Relaxed structures: Fm-3m Pt(100) on Pnnm RuAs2(101)

5 cells of Pt(100) on 1 of RuAs2(101), with [031] along [010]; the film is strained by −0.4% and −0.5% in the plane and +0.8% along its normal. The learned potential PET-MAD placed the film on the substrate, for up to three pairs of terminations. DFT then relaxed up to 6 Å on each side of the interface, with the rest of the substrate held and the rest of the film rigid, and the same atoms of each slab alone.

The slab of Pnnm RuAs2(101) alone (36 As and 18 Ru atoms), relaxed in r2SCAN+rVV10:
54
Lattice="6.1928 0 0 0 6.1973 0 0 0 35.84" pbc="T T F"
As 0.852 1.484 7.098
As 2.245 4.581 7.09
Ru 3.028 2.346 7.568
Ru 0.07 5.446 7.565
As 3.943 0.094 7.677
As 5.352 3.191 7.678
As 0.831 0.02 9.659
As 2.267 3.124 9.66
Ru 3.109 0.825 10.084
Ru 6.182 3.924 10.087
As 5.352 1.666 10.489
As 3.94 4.767 10.49
As 2.269 1.658 12.236
As 0.827 4.756 12.236
Ru 0 2.468 12.683
Ru 3.096 5.566 12.683
As 5.366 0.179 13.129
As 3.923 3.278 13.129
As 2.269 0.213 14.856
As 0.827 3.312 14.856
Ru 0 1.024 15.303
Ru 3.096 4.122 15.303
As 3.923 1.834 15.749
As 5.366 4.932 15.749
As 0.827 1.868 17.476
As 2.269 4.966 17.476
Ru 3.096 2.678 17.923
Ru 0 5.777 17.923
As 3.923 0.39 18.369
As 5.366 3.488 18.369
As 0.827 0.424 20.096
As 2.269 3.522 20.096
Ru 3.096 1.234 20.543
Ru 0 4.333 20.543
As 5.366 2.044 20.989
As 3.923 5.143 20.989
As 2.269 2.078 22.716
As 0.827 5.177 22.716
Ru 0 2.888 23.163
Ru 3.096 5.987 23.163
As 5.366 0.6 23.609
As 3.923 3.699 23.609
As 2.262 0.615 25.338
As 0.834 3.714 25.338
Ru 0.014 1.449 25.778
Ru 3.082 4.548 25.778
As 3.927 2.244 26.195
As 5.362 5.343 26.195
As 0.845 2.171 28.058
As 2.25 5.27 28.058
Ru 3.171 3.004 28.31
Ru 6.117 6.103 28.312
As 3.952 0.766 28.742
As 5.336 3.865 28.742

The strained slab of Fm-3m Pt(100) alone (30 Pt atoms), relaxed in r2SCAN+rVV10:
30
Lattice="6.1928 0 0 0 6.1973 0 0 0 23.04" pbc="T T F"
Pt 5.264 0.91 6.655
Pt 1.548 2.149 6.655
Pt 4.025 3.388 6.655
Pt 0.31 4.628 6.655
Pt 2.786 5.867 6.655
Pt 0.929 0.289 8.574
Pt 3.406 1.528 8.574
Pt 5.883 2.768 8.574
Pt 2.168 4.008 8.574
Pt 4.645 5.247 8.574
Pt 5.265 0.908 10.535
Pt 1.549 2.147 10.535
Pt 4.026 3.387 10.535
Pt 0.31 4.626 10.535
Pt 2.788 5.866 10.535
Pt 0.93 0.287 12.505
Pt 3.408 1.527 12.505
Pt 5.885 2.766 12.505
Pt 2.169 4.006 12.505
Pt 4.646 5.245 12.505
Pt 5.265 0.906 14.479
Pt 1.55 2.146 14.479
Pt 4.027 3.385 14.479
Pt 0.311 4.625 14.479
Pt 2.788 5.864 14.479
Pt 0.929 0.287 16.405
Pt 3.406 1.527 16.405
Pt 5.883 2.766 16.405
Pt 2.167 4.006 16.405
Pt 4.644 5.245 16.405
